Relaxed point defects in ZnSc2S4 (Fd-3m)

Each is one defect in a periodic cell, named by the atoms that it adds and removes. Nearby atoms may have rearranged, and its site needn't be the most stable one. Unless it was free, the lattice is the bulk crystal's, which may come from another functional.

One S vacancy (S31Sc16Zn8, charge +2), loosely relaxed in r2SCAN:
55
Lattice="0 0 10.4907 0 -10.4907 0 10.4907 0 0" pbc="T T T"
Sc 5.271 -10.489 0
S 7.829 -10.45 0.038
Sc 0.008 -5.223 0.003
S 0.046 -2.668 0.04
S 5.271 -7.902 0.132
S 2.594 -5.225 0.13
Zn 0.855 -9.636 0.854
Zn 6.541 -3.961 1.273
S 5.272 -10.356 2.587
S 7.977 -7.929 2.56
S 0.136 -5.22 2.59
Sc 10.434 -2.64 2.616
S 2.566 -2.512 2.56
Sc 7.851 -0.06 2.615
Sc 5.558 -7.83 2.657
S 5.169 -5.324 2.663
Sc 2.664 -4.93 2.657
S 7.88 -2.613 2.662
S 10.42 -0.067 2.679
Zn 9.236 -6.505 3.989
Zn 3.99 -1.253 3.985
S 5.17 -7.825 5.162
S 2.668 -5.325 5.162
S 10.452 -2.566 5.182
S 7.926 -0.043 5.179
Sc 0.007 -10.486 5.266
S 2.593 -10.358 5.263
S 0.138 -7.902 5.271
Sc 5.257 -5.237 5.251
S 7.822 -5.198 5.289
S 5.293 -2.674 5.286
Sc 7.872 -2.621 5.252
Sc 2.665 -7.831 5.559
Zn 6.542 -9.215 6.528
Zn 1.28 -3.957 6.529
S 0.045 -10.447 7.821
Sc 10.435 -7.87 7.849
S 5.294 -5.201 7.814
S 7.824 -2.672 7.816
Sc 2.622 -0.058 7.845
S 7.88 -7.826 7.876
S 10.452 -5.305 7.922
Sc 7.873 -5.236 7.865
S 2.666 -2.612 7.876
Sc 5.257 -2.621 7.865
S 5.188 -0.044 7.92
S 2.566 -7.928 7.976
Zn 3.991 -6.503 9.235
Zn 9.164 -1.33 9.159
Sc 7.85 -7.873 10.429
S 10.42 -7.81 10.422
S 7.926 -5.308 10.443
Sc 2.623 -2.643 10.43
S 5.188 -2.569 10.443
S 2.681 -0.071 10.417

One Zn vacancy (S32Sc16Zn7, charge -2), relaxed in r2SCAN:
55
Lattice="0 0 10.4907 0 -10.4907 0 10.4907 0 0" pbc="T T T"
S 7.803 -10.447 0.038
S 5.311 -7.91 0.042
S 2.583 -5.179 0.039
S 0.041 -2.685 0.039
Sc 2.622 -2.564 0.001
Zn 6.562 -3.929 1.313
S 5.31 -10.444 2.577
Sc 5.195 -7.864 2.624
S 7.81 -7.907 2.578
Sc 2.626 -5.299 2.621
S 0.042 -5.19 2.577
S 2.588 -2.682 2.584
Sc 0.003 -2.579 2.621
Sc 7.923 0 2.62
S 2.703 -7.788 2.697
S 5.213 -5.276 2.671
S 7.905 -2.587 2.676
S 10.411 -0.089 2.699
Zn 9.196 -6.576 3.913
Zn 3.913 -1.278 3.912
Sc 2.628 -7.865 5.187
S 5.215 -7.816 5.211
S 2.671 -5.276 5.211
Sc 5.243 -5.244 5.243
Sc 7.865 -2.622 5.248
S 10.438 -2.589 5.209
S 7.9 -0.051 5.21
Sc 0 -0.001 5.188
S 2.584 -10.447 5.309
S 0.044 -7.909 5.301
S 7.823 -5.201 5.286
S 5.287 -2.666 5.288
Zn 6.562 -9.177 6.558
Zn 1.316 -3.927 6.559
S 0.041 -10.446 7.803
S 2.585 -7.903 7.804
S 5.288 -5.2 7.822
S 7.826 -2.661 7.827
Sc 2.622 -10.486 7.923
Sc -0.001 -7.864 7.913
S 7.902 -7.812 7.898
S 10.438 -5.276 7.896
Sc 7.866 -5.24 7.865
S 2.673 -2.584 7.903
Sc 5.246 -2.62 7.867
S 5.211 -0.049 7.899
Zn 3.913 -6.577 9.207
Zn 9.201 -1.281 9.205
S 10.413 -7.788 10.402
S 7.898 -5.276 10.436
S 5.212 -2.589 10.438
S 2.697 -0.076 10.41
Sc 7.925 -7.865 10.485
Sc 10.489 -5.3 10.484
Sc 5.187 0 10.488

One Sc vacancy (S32Sc15Zn8, charge -3), relaxed in r2SCAN:
55
Lattice="0 0 10.4907 0 -10.4907 0 10.4907 0 0" pbc="T T T"
S 7.834 -10.444 0.04
S 0.049 -2.663 0.041
S 5.306 -7.937 0.076
S 2.561 -5.19 0.075
Zn 1.33 -9.158 1.332
Zn 6.496 -3.989 1.258
Sc 7.853 -10.489 2.632
S 5.304 -10.41 2.552
S 7.88 -7.909 2.577
S 5.207 -5.278 2.61
S 0.08 -5.187 2.555
Sc 0.001 -2.635 2.631
S 2.585 -2.607 2.579
S 7.908 -2.58 2.605
S 2.685 -7.8 2.684
Sc 5.289 -7.764 2.722
Sc 2.721 -5.197 2.718
S 10.444 -0.044 2.66
Zn 9.226 -6.499 3.989
Zn 3.993 -1.261 3.989
Sc 0 -10.49 5.242
S 5.209 -7.876 5.207
S 2.622 -5.276 5.208
Sc 7.773 -2.721 5.195
S 10.415 -2.557 5.183
S 7.932 -0.077 5.186
S 2.559 -10.41 5.296
S 0.081 -7.932 5.302
Sc 2.723 -7.766 5.288
S 7.871 -5.211 5.275
S 5.286 -2.613 5.275
Zn 6.497 -9.229 6.499
Zn 1.268 -3.99 6.497
Sc 2.639 -10.489 7.85
S 0.048 -10.445 7.825
Sc 7.771 -5.29 7.763
Sc 5.206 -2.725 7.761
S 7.809 -2.688 7.798
Sc 0.001 -7.854 7.853
S 2.582 -7.909 7.877
S 7.908 -7.879 7.905
S 10.412 -5.302 7.929
S 5.283 -5.213 7.875
S 2.616 -2.579 7.907
S 5.188 -0.079 7.933
Zn 3.995 -6.501 9.231
Zn 9.162 -1.332 9.157
S 10.446 -7.827 10.444
S 7.932 -5.297 10.407
S 5.188 -2.554 10.406
S 2.658 -0.042 10.443
Sc 7.855 -7.852 10.487
Sc 0.001 -5.245 10.487
Sc 2.639 -2.635 10.487
Sc 5.247 0 10.488

One interstitial S atom (S33Sc16Zn8, charge -2), loosely relaxed in r2SCAN:
57
Lattice="0 0 10.4907 0 -10.4907 0 10.4907 0 0" pbc="T T T"
Sc 5.234 -10.483 0.006
S 7.825 -10.444 0.044
S 5.3 -7.923 0.01
Sc 7.86 -7.853 0.002
Sc 0.004 -5.254 0.003
S 2.568 -5.189 0.008
S 0.046 -2.666 0.042
Sc 2.633 -2.628 0
Zn 1.184 -9.303 1.185
Zn 6.671 -3.818 1.19
S 2.459 -8.022 2.464
S 5.395 -5.09 2.472
S 5.299 -10.48 2.567
Sc 7.86 -10.487 2.634
Sc 5.265 -7.892 2.597
S 7.854 -7.926 2.563
S 0.006 -5.187 2.564
Sc 2.596 -5.222 2.602
Sc 0 -2.626 2.631
S 2.563 -2.631 2.561
S 7.947 -2.538 2.66
S 10.4 -0.086 2.663
S 3.93 -6.558 3.929
Zn 9.173 -6.56 3.929
Zn 3.928 -1.315 3.93
Sc 0.004 -10.486 5.234
Sc 7.862 -2.629 5.232
S 10.404 -2.537 5.198
S 7.952 -0.087 5.203
S 2.567 -10.478 5.298
S 0.006 -7.925 5.301
Sc 2.594 -7.883 5.265
Sc 5.257 -5.219 5.268
S 7.858 -5.189 5.299
S 5.303 -2.628 5.301
S 5.398 -8.015 5.397
S 2.468 -5.087 5.4
Zn 6.672 -9.298 6.67
Zn 1.187 -3.813 6.675
S 0.045 -10.447 7.821
S 7.826 -2.668 7.82
Sc 2.633 -10.487 7.859
Sc -0.001 -7.858 7.862
S 2.562 -7.927 7.855
Sc 7.862 -5.256 7.859
S 5.302 -5.187 7.861
Sc 5.237 -2.625 7.862
S 2.666 -2.54 7.948
S 7.947 -7.827 7.951
S 10.404 -5.29 7.951
S 5.203 -0.084 7.955
Zn 3.928 -6.561 9.173
Zn 9.174 -1.31 9.179
S 10.4 -7.824 10.402
S 7.951 -5.283 10.401
S 5.203 -2.534 10.403
S 2.661 -0.085 10.402

One interstitial Sc atom (S32Sc17Zn8, charge +2, atomic moments summing to 0.7 μB), relaxed in r2SCAN:
57
Lattice="0 0 10.4907 0 -10.4907 0 10.4907 0 0" pbc="T T T"
Sc 5.235 -10.48 0.014
Sc 7.898 -7.901 0.015
S 5.243 -7.839 0.024
S 2.631 -5.222 0.025
Sc 5.23 -5.225 0.012
S 7.84 -5.243 0.004
Sc 10.483 -5.233 0.011
Sc 2.569 -2.565 0.015
S 5.223 -2.624 0.003
S 7.798 -10.437 0.077
S 0.032 -2.672 0.076
Zn 1.3 -9.171 1.315
Zn 6.786 -3.705 1.566
S 5.296 -10.431 2.576
S 2.672 -7.789 2.629
S 7.801 -7.841 2.574
S 0.032 -5.168 2.573
S 5.222 -5.244 2.62
S 2.621 -2.671 2.576
Sc 7.887 -10.383 2.671
Sc 5.236 -7.893 2.673
Sc 2.567 -5.23 2.682
Sc 0.075 -2.574 2.671
S 10.456 -0.008 2.684
S 8.018 -2.438 2.806
Zn 9.173 -6.523 3.957
Zn 3.938 -1.29 3.957
Sc 2.579 -7.887 5.171
S 5.169 -7.794 5.213
S 2.668 -5.291 5.22
S 10.456 -2.561 5.237
S 7.898 -0.008 5.236
S 2.565 -10.452 5.283
Sc 10.478 -10.477 5.26
S 0.011 -7.9 5.282
Sc 5.232 -5.232 5.258
S 7.796 -5.168 5.299
S 5.296 -2.67 5.306
Sc 7.887 -2.573 5.352
Zn 6.527 -9.171 6.566
Zn 1.3 -3.929 6.565
S 2.445 -8.019 7.714
S 0.011 -10.454 7.836
Sc 10.392 -7.888 7.848
Sc 7.9 -5.23 7.836
Sc 5.237 -2.571 7.845
Sc 2.579 -0.073 7.847
S 7.846 -7.79 7.946
S 10.436 -5.292 7.94
S 5.247 -5.219 7.894
S 7.802 -2.671 7.895
S 2.672 -2.615 7.947
S 5.169 -0.032 7.943
Zn 3.707 -6.783 8.955
Zn 9.174 -1.289 9.212
S 10.436 -7.795 10.444
S 2.67 -0.026 10.444

S in place of one Zn atom (S33Sc16Zn7, charge +1, atomic moments summing to 0.7 μB), loosely relaxed in r2SCAN:
56
Lattice="0 0 10.4907 0 -10.4907 0 10.4907 0 0" pbc="T T T"
Sc 5.406 -10.485 0.008
Sc 2.596 -2.734 0.024
S 2.746 -10.433 0.081
S 7.891 -10.427 0.06
S 5.293 -7.92 0.055
S 2.556 -5.242 0.055
S 0.054 -2.639 0.058
S 1.719 -9.04 1.188
Zn 6.515 -3.928 1.321
S 5.318 -10.442 2.574
S 2.812 -7.92 2.616
Sc 5.417 -7.866 2.632
S 7.908 -7.927 2.557
S 0.062 -5.232 2.558
Sc 2.611 -5.191 2.623
S 2.574 -2.664 2.579
S 5.174 -5.31 2.671
S 7.875 -2.61 2.678
Sc 10.446 -2.646 2.655
Sc 7.902 -0.037 2.659
S 10.378 -0.163 2.769
Zn 9.188 -6.531 3.944
Zn 3.966 -1.312 3.927
S 0.059 -7.927 5.246
S 5.166 -7.824 5.183
S 2.638 -5.324 5.181
Sc 5.226 -5.246 5.247
S 10.418 -2.602 5.224
S 7.873 -0.052 5.234
S 2.571 -10.45 5.273
Sc 2.604 -7.886 5.328
S 7.796 -5.205 5.288
S 5.262 -2.677 5.307
Sc 7.84 -2.632 5.258
Sc 10.442 -0.033 5.257
Zn 6.516 -9.181 6.557
Zn 1.281 -3.933 6.559
Sc 2.598 -10.482 7.784
S 0.052 -10.434 7.845
S 2.557 -7.925 7.847
Sc 10.429 -7.841 7.808
S 5.258 -5.188 7.819
S 7.792 -2.661 7.833
S 7.866 -7.811 7.882
S 10.414 -5.269 7.891
Sc 7.836 -5.23 7.858
Sc 5.221 -2.612 7.88
S 5.158 -0.039 7.943
S 2.636 -2.547 7.958
Zn 3.949 -6.563 9.174
Zn 9.181 -1.322 9.164
S 10.35 -7.717 10.302
S 7.866 -5.26 10.441
Sc 7.858 -7.835 10.456
Sc 10.43 -5.208 10.462
S 5.151 -2.548 10.456

S in place of one Sc atom (S33Sc15Zn8, charge +1), relaxed in r2SCAN:
56
Lattice="0 0 10.4907 0 -10.4907 0 10.4907 0 0" pbc="T T T"
Sc 7.855 -7.88 0.007
Sc 10.477 -5.254 0.006
Sc 2.612 -2.634 0.006
Sc 5.236 -0.014 0.008
S 7.808 -10.453 0.057
S 5.27 -7.906 0.051
S 2.586 -5.219 0.052
S 0.037 -2.686 0.056
Zn 1.295 -9.204 1.307
Zn 6.56 -3.927 1.371
S 5.269 -10.454 2.605
Sc 5.212 -7.882 2.618
S 7.778 -7.928 2.579
Sc 2.598 -5.273 2.617
S 0.033 -5.214 2.603
S 2.556 -2.704 2.575
Sc 10.478 -2.628 2.629
Sc 7.854 -0.009 2.629
S 2.645 -7.842 2.668
S 7.908 -2.578 2.698
S 10.427 -0.056 2.682
S 5.188 -5.282 2.809
Zn 9.116 -6.579 3.916
Zn 3.912 -1.378 3.921
Sc 2.588 -7.893 5.236
S 5.19 -7.693 5.234
S 2.789 -5.3 5.216
S 10.432 -2.609 5.216
S 7.883 -0.059 5.212
S 2.591 -10.458 5.286
S 0.027 -7.902 5.291
S 5.238 -5.276 5.267
S 7.679 -5.225 5.29
S 5.279 -2.808 5.278
Sc 7.865 -2.624 5.268
Sc 10.481 -0.012 5.252
Zn 6.569 -9.157 6.582
Zn 1.356 -3.931 6.572
S 5.281 -5.235 7.692
S 0.037 -10.454 7.823
S 2.557 -7.929 7.81
S 7.816 -2.674 7.837
Sc 10.477 -7.88 7.88
S 7.906 -7.813 7.929
S 10.438 -5.292 7.899
Sc 7.877 -5.242 7.888
S 2.683 -2.584 7.923
Sc 5.247 -2.624 7.877
S 5.195 -0.054 7.903
Sc 2.611 -0.01 7.872
Zn 3.901 -6.588 9.154
Zn 9.172 -1.316 9.193
S 2.663 -0.062 10.446
S 10.428 -7.826 10.453
S 7.876 -5.293 10.453
S 5.197 -2.61 10.451

S in place of one Sc atom (S33Sc15Zn8, charge -1), relaxed in r2SCAN:
56
Lattice="0 0 10.4907 0 -10.4907 0 10.4907 0 0" pbc="T T T"
S 7.823 -10.448 0.044
Sc 7.901 -7.86 0.023
S 2.539 -5.177 0.017
S 0.046 -2.657 0.021
S 5.317 -7.972 0.053
Sc 5.249 -0.056 0.055
Zn 1.35 -9.159 1.346
Zn 6.518 -3.988 1.306
S 10.481 -5.172 2.494
S 2.566 -2.605 2.546
Sc 7.855 -10.467 2.634
S 5.286 -10.376 2.623
S 7.862 -7.887 2.576
Sc 5.279 -7.727 2.58
S 5.169 -5.275 2.627
Sc 2.648 -5.203 2.604
S 7.889 -2.553 2.607
Sc 10.474 -2.613 2.61
S 2.703 -7.795 2.705
S 10.437 -0.024 2.651
Zn 9.247 -6.505 3.983
Zn 3.936 -1.289 3.992
S 2.173 -5.231 5
Sc 0.018 -10.469 5.222
Sc 7.765 -2.707 5.179
S 10.378 -2.513 5.169
S 7.926 -0.067 5.189
S 2.582 -10.351 5.296
S 0.072 -7.929 5.324
S 5.334 -7.93 5.269
Sc 2.667 -7.674 5.329
S 7.905 -5.198 5.279
S 5.25 -2.659 5.281
S 4.76 -6.002 5.961
Zn 1.215 -3.85 6.522
Zn 6.695 -9.318 6.68
Sc 7.995 -5.25 7.742
Sc 5.234 -2.604 7.732
S 0.049 -10.463 7.817
S 7.802 -2.685 7.788
Sc 2.618 -0.018 7.842
Sc 0.017 -7.893 7.878
S 2.58 -7.936 7.881
S 7.951 -7.84 7.932
S 5.333 -5.443 7.883
S 10.488 -5.309 7.925
S 2.661 -2.592 7.883
S 5.202 -0.068 7.956
Zn 9.156 -1.327 9.164
Zn 3.86 -6.648 9.333
S 7.874 -5.292 10.356
S 5.192 -2.626 10.365
S 2.676 -0.038 10.439
S 10.462 -7.821 10.456
Sc 10.461 -5.23 10.484
Sc 2.624 -2.612 10.48

S in place of one Sc atom (S33Sc15Zn8, charge -3), loosely relaxed in r2SCAN:
56
Lattice="0 0 10.4907 0 -10.4907 0 10.4907 0 0" pbc="T T T"
Sc 5.252 -10.47 0.023
S 7.845 -10.433 0.047
Sc 7.867 -7.837 0.036
Sc 0.021 -5.244 0.013
S 0.064 -2.655 0.041
Sc 2.657 -2.621 0.028
S 5.312 -7.926 0.097
S 2.568 -5.178 0.089
Zn 6.571 -3.918 1.183
Zn 1.325 -9.165 1.327
S 5.259 -5.218 2.442
S 0.078 -5.188 2.548
Sc 7.851 -10.47 2.64
S 5.3 -10.407 2.555
S 7.873 -7.893 2.589
S 2.666 -7.819 2.648
Sc 0.018 -2.637 2.632
S 2.594 -2.614 2.581
S 7.931 -2.556 2.606
Sc 5.265 -7.703 2.741
Sc 2.775 -5.222 2.713
S 10.443 -0.047 2.662
Zn 9.222 -6.481 3.992
Zn 3.999 -1.261 3.99
S 2.224 -5.157 5.136
S 5.33 -8.245 5.164
Sc 7.754 -2.738 5.18
S 10.381 -2.543 5.182
S 7.953 -0.113 5.189
Sc 0.002 0 5.24
S 2.55 -10.454 5.314
S 0.033 -7.941 5.315
Sc 2.661 -7.828 5.266
S 4.277 -6.161 5.261
S 7.839 -5.23 5.293
S 5.262 -2.639 5.289
Zn 6.674 -9.313 6.65
Zn 1.182 -3.812 6.65
S 0.062 -10.441 7.831
Sc 7.805 -5.269 7.79
Sc 5.233 -2.698 7.783
S 7.828 -2.673 7.789
Sc 2.653 -10.468 7.867
Sc 0.025 -7.853 7.868
S 2.591 -7.903 7.885
S 10.422 -5.293 7.95
S 2.642 -2.556 7.941
S 7.941 -7.856 7.951
S 5.336 -5.167 8.031
S 5.207 -0.077 7.958
Zn 9.171 -1.325 9.163
Zn 3.989 -6.508 9.271
S 10.452 -7.823 10.448
S 7.975 -5.29 10.414
S 5.202 -2.515 10.404
S 2.668 -0.037 10.453

S in place of one Sc atom (S33Sc15Zn8, charge -2, atomic moments summing to 0.7 μB), relaxed in r2SCAN:
56
Lattice="0 0 10.4907 0 -10.4907 0 10.4907 0 0" pbc="T T T"
Sc 5.253 -10.477 0.029
Sc 7.869 -7.844 0.039
Sc 0.009 -5.241 0.017
Sc 2.649 -2.616 0.032
S 7.841 -10.437 0.058
S 5.305 -7.929 0.083
S 2.56 -5.183 0.072
S 0.058 -2.656 0.052
Zn 6.6 -3.891 1.186
Zn 1.321 -9.168 1.327
S 5.233 -5.238 2.391
Sc 7.857 -10.474 2.646
S 5.298 -10.393 2.578
S 7.849 -7.895 2.604
S 0.088 -5.194 2.573
Sc 0.015 -2.632 2.638
S 2.593 -2.635 2.596
S 7.927 -2.561 2.624
S 2.664 -7.818 2.652
Sc 5.254 -7.729 2.696
Sc 2.743 -5.231 2.664
S 10.445 -0.045 2.673
Zn 9.206 -6.491 3.995
Zn 3.996 -1.27 3.991
S 4.388 -6.065 5.098
S 5.267 -8.173 5.233
Sc 2.646 -7.85 5.234
S 2.316 -5.218 5.201
Sc 7.756 -2.737 5.2
S 10.398 -2.565 5.197
S 7.935 -0.097 5.202
S 2.55 -10.443 5.306
S 0.047 -7.941 5.308
S 7.83 -5.234 5.293
S 5.261 -2.641 5.291
Sc 10.485 -0.009 5.252
Zn 6.68 -9.31 6.687
Zn 1.192 -3.812 6.684
S 0.064 -10.437 7.837
S 2.601 -7.892 7.842
Sc 7.801 -5.267 7.793
Sc 5.235 -2.699 7.789
S 7.827 -2.675 7.8
Sc 2.651 -10.465 7.874
Sc 0.027 -7.853 7.874
S 10.422 -5.296 7.949
S 2.648 -2.549 7.945
S 7.946 -7.85 7.955
S 5.32 -5.18 7.983
S 5.204 -0.078 7.961
Zn 3.985 -6.509 9.243
Zn 9.171 -1.322 9.167
S 7.963 -5.295 10.417
S 5.197 -2.525 10.412
S 10.454 -7.821 10.454
S 2.668 -0.033 10.457

Zn in place of one S atom (S31Sc16Zn9, charge +2), relaxed in r2SCAN:
56
Lattice="0 0 10.4907 0 -10.4907 0 10.4907 0 0" pbc="T T T"
S 7.813 -10.442 0.03
S 0.047 -2.684 0.036
S 5.202 -7.901 0.107
S 2.585 -5.284 0.113
Zn 1.078 -9.419 1.123
Zn 6.543 -3.943 1.282
Zn 2.85 -7.556 1.418
S 5.27 -10.375 2.572
S 7.932 -7.911 2.566
S 0.119 -5.212 2.573
Sc 10.442 -2.632 2.609
S 2.57 -2.527 2.556
Sc 7.845 -0.037 2.607
Sc 5.485 -7.845 2.694
S 5.171 -5.31 2.655
Sc 2.647 -4.963 2.72
S 7.886 -2.594 2.652
S 10.411 -0.066 2.68
Zn 9.23 -6.505 3.967
Zn 3.982 -1.252 3.977
S 5.169 -7.821 5.19
S 2.665 -5.306 5.204
Sc 5.257 -5.233 5.238
Sc 7.867 -2.614 5.244
S 10.441 -2.571 5.176
S 7.909 -0.041 5.175
S 2.576 -10.379 5.251
S 0.104 -7.908 5.26
S 7.822 -5.195 5.278
S 5.29 -2.67 5.278
Sc 10.482 -0.003 5.257
Sc 2.635 -7.841 5.418
Zn 6.549 -9.212 6.541
Zn 1.265 -3.931 6.546
S 0.037 -10.448 7.815
Sc 10.439 -7.877 7.833
S 5.307 -5.182 7.795
S 7.821 -2.668 7.812
Sc 2.61 -0.043 7.831
S 2.568 -7.923 7.878
S 7.878 -7.826 7.901
S 10.448 -5.307 7.917
Sc 7.88 -5.234 7.853
S 2.662 -2.607 7.895
Sc 5.251 -2.608 7.852
S 5.178 -0.039 7.915
Zn 3.984 -6.503 9.106
Zn 9.17 -1.327 9.166
S 10.421 -7.823 10.415
S 7.895 -5.309 10.436
S 5.176 -2.587 10.434
S 2.663 -0.073 10.409
Sc 7.845 -7.871 10.458
Sc 10.454 -5.232 10.482
Sc 2.614 -2.638 10.451
Sc 5.254 -0.029 10.482

Zn in place of one S atom (S31Sc16Zn9, charge +4), relaxed in r2SCAN:
56
Lattice="0 0 10.4907 0 -10.4907 0 10.4907 0 0" pbc="T T T"
Sc 10.441 -5.153 0.046
Sc 5.336 -0.038 0.046
S 7.88 -10.426 0.076
S 0.064 -2.607 0.08
S 5.188 -7.899 0.169
S 2.589 -5.34 0.178
Zn 0.464 -10.045 0.72
Zn 6.553 -3.936 1.333
S 5.262 -10.338 2.603
S 7.984 -7.924 2.558
S 0.151 -5.223 2.602
S 2.565 -2.496 2.559
Sc 5.573 -7.822 2.73
S 5.165 -5.32 2.67
Sc 2.667 -4.909 2.741
S 7.882 -2.6 2.692
Sc 10.427 -2.649 2.697
Sc 7.832 -0.056 2.694
S 10.385 -0.091 2.777
Zn 9.238 -6.506 3.987
Zn 3.988 -1.242 3.993
S 5.175 -7.8 5.207
S 2.683 -5.308 5.214
Sc 5.283 -5.203 5.238
S 10.455 -2.563 5.243
S 7.92 -0.03 5.24
S 2.593 -10.347 5.278
S 0.138 -7.896 5.286
S 7.846 -5.193 5.298
S 5.29 -2.642 5.302
Sc 7.869 -2.614 5.275
Sc 10.486 -0.001 5.327
Sc 2.661 -7.82 5.522
Zn 6.547 -9.188 6.563
Zn 1.294 -3.939 6.567
Sc 10.409 -7.841 7.816
S 5.365 -5.123 7.786
S 7.831 -2.656 7.836
Sc 2.649 -0.069 7.813
S 0.076 -10.411 7.884
S 7.886 -7.803 7.929
Sc 7.925 -5.206 7.861
S 2.678 -2.596 7.937
Sc 5.276 -2.564 7.867
S 5.194 -10.49 7.981
S 2.641 -7.855 7.96
S -0.001 -5.295 7.983
Zn 9.153 -1.328 9.132
Zn 4.23 -6.276 9.28
Zn 2.349 -8.014 10.248
S 2.632 -10.416 10.468
S 0.01 -7.863 10.481
Sc 7.814 -7.845 10.464
S 7.911 -5.301 10.465
Sc 2.637 -2.636 10.468
S 5.175 -2.569 10.471

Sc in place of one S atom (S31Sc17Zn8, charge +3), relaxed in r2SCAN:
56
Lattice="0 0 10.4907 0 -10.4907 0 10.4907 0 0" pbc="T T T"
S 7.999 -5.295 0.007
S 7.916 -10.422 0.06
S 5.317 -7.9 0.119
S 2.635 -5.244 0.147
S 0.1 -2.62 0.051
Zn 0.711 -10.048 0.409
Zn 6.587 -3.941 1.299
Sc 10.465 -7.96 2.527
S 5.322 -10.372 2.587
Sc 5.563 -7.853 2.638
S 8.011 -7.867 2.618
S 0.195 -5.296 2.595
Sc 0.011 -2.65 2.629
S 2.601 -2.492 2.563
Sc 7.858 -0.077 2.632
S 0.022 -0.008 2.614
S 5.241 -5.33 2.684
Sc 2.769 -4.895 2.66
S 7.953 -2.603 2.668
Zn 4.023 -1.246 3.988
Zn 9.223 -6.259 4.223
S 8.001 -10.48 5.189
S 2.634 -10.341 5.243
S 0.196 -7.891 5.19
S 5.242 -7.803 5.159
S 2.699 -5.324 5.163
S 0.008 -2.568 5.185
Sc 5.257 -5.206 5.281
S 5.332 -2.645 5.292
Sc 7.9 -2.543 5.267
Sc 0.069 -0.036 5.325
S 7.801 -5.1 5.388
Sc 2.771 -7.827 5.591
Zn 6.59 -9.191 6.545
Zn 1.343 -3.938 6.546
Sc 0.008 -7.852 7.829
S 5.331 -5.194 7.843
S 7.862 -2.661 7.824
Sc 2.712 -0.059 7.828
S 0.1 -10.433 7.878
S 7.952 -7.816 7.883
S 0.007 -5.299 7.915
Sc 7.899 -5.217 7.944
S 2.713 -2.607 7.879
Sc 5.3 -2.615 7.872
S 5.262 -0.032 7.92
S 2.599 -7.924 7.994
Zn 4.022 -6.499 9.241
Zn 9.16 -1.338 9.154
Sc 7.849 -7.851 10.408
Sc 0.069 -5.165 10.449
Sc 2.71 -2.661 10.428
S 2.79 -0.104 10.387
S 0.013 -7.865 10.476
S 5.262 -2.567 10.455
Sc 5.36 -0.002 10.486

Sc in place of one S atom (S31Sc17Zn8, charge +5), loosely relaxed in r2SCAN:
56
Lattice="0 0 10.4907 0 -10.4907 0 10.4907 0 0" pbc="T T T"
Sc 5.319 -10.487 0.006
S 8.013 -5.302 0
S 7.908 -10.417 0.064
Zn 0.558 -10.152 0.081
S 0.095 -2.611 0.059
S 5.31 -7.887 0.161
S 2.619 -5.215 0.166
Zn 6.59 -3.942 1.279
Sc 10.481 -8.032 2.476
S 5.326 -10.338 2.606
S 8.067 -7.886 2.603
S 0.234 -5.379 2.578
Sc 0.012 -2.65 2.635
S 2.592 -2.485 2.58
Sc 7.842 -0.119 2.633
S 0.028 -0.022 2.574
Sc 5.585 -7.825 2.676
S 5.271 -5.316 2.693
Sc 2.819 -4.885 2.672
S 7.973 -2.628 2.677
Zn 4.015 -1.221 4.007
Zn 9.355 -6.15 4.317
S 0.23 -7.912 5.11
S 8.026 -10.486 5.184
S 5.272 -7.798 5.181
S 2.689 -5.33 5.162
S 0.003 -2.593 5.178
S 2.621 -10.328 5.286
Sc 5.249 -5.192 5.296
S 5.316 -2.635 5.297
Sc 7.874 -2.551 5.275
Sc 0.075 -0.088 5.331
S 7.786 -5.104 5.385
Sc 2.82 -7.82 5.611
Zn 6.597 -9.218 6.546
Zn 1.387 -3.925 6.556
Sc -0.001 -7.831 7.819
S 7.841 -2.671 7.816
S 0.092 -10.427 7.942
S 7.966 -7.809 7.861
S 10.486 -5.302 7.883
S 5.312 -5.194 7.854
Sc 7.867 -5.21 7.936
S 2.704 -2.586 7.903
Sc 5.281 -2.612 7.879
Sc 2.736 -0.046 7.876
S 5.268 -0.026 7.937
S 2.58 -7.912 8.012
Zn 9.092 -1.384 9.163
Zn 4.012 -6.483 9.273
Sc 7.818 -7.845 10.37
Sc 0.069 -5.143 10.397
Sc 2.724 -2.629 10.447
S 2.765 -0.072 10.446
S 0.003 -7.855 10.464
S 5.263 -2.553 10.464

Sc in place of one S atom (S31Sc17Zn8, charge +4, atomic moments summing to 0.6 μB), loosely relaxed in r2SCAN:
56
Lattice="0 0 10.4907 0 -10.4907 0 10.4907 0 0" pbc="T T T"
S 8.008 -5.304 0.005
S 7.91 -10.421 0.065
S 5.315 -7.897 0.135
S 0.1 -2.621 0.055
S 2.629 -5.239 0.157
Zn 0.7 -10.073 0.396
Zn 6.591 -3.941 1.286
Sc 10.475 -7.971 2.516
S 5.319 -10.353 2.59
S 8.031 -7.868 2.618
S 0.206 -5.325 2.593
Sc 0.007 -2.658 2.632
S 2.594 -2.491 2.563
Sc 7.841 -0.096 2.631
S 0.014 -0.013 2.608
Sc 5.567 -7.835 2.653
S 5.254 -5.319 2.688
Sc 2.792 -4.892 2.666
S 7.959 -2.613 2.675
Zn 4.018 -1.238 3.991
Zn 9.239 -6.234 4.249
S 8.009 -10.481 5.181
S 2.628 -10.33 5.248
S 0.206 -7.892 5.161
S 5.254 -7.799 5.168
S 2.694 -5.326 5.16
S 0.002 -2.58 5.179
Sc 5.252 -5.198 5.288
S 5.324 -2.64 5.292
Sc 7.887 -2.542 5.279
Sc 0.071 -0.056 5.326
S 7.791 -5.093 5.392
Sc 2.792 -7.82 5.594
Zn 6.593 -9.2 6.545
Zn 1.352 -3.937 6.548
Sc 0.005 -7.852 7.825
S 5.323 -5.194 7.847
S 7.86 -2.655 7.83
Sc 2.717 -0.06 7.83
S 0.1 -10.43 7.872
S 7.958 -7.809 7.873
S 0.001 -5.305 7.905
Sc 7.886 -5.206 7.943
S 2.714 -2.605 7.881
Sc 5.298 -2.615 7.871
S 5.263 -0.033 7.921
S 2.592 -7.924 7.996
Zn 4.017 -6.497 9.248
Zn 9.158 -1.336 9.154
Sc 7.837 -7.853 10.39
Sc 0.071 -5.161 10.429
Sc 2.716 -2.658 10.427
S 2.787 -0.102 10.387
S 0.009 -7.874 10.471
S 5.262 -2.565 10.453
Sc 5.348 -0.003 10.483
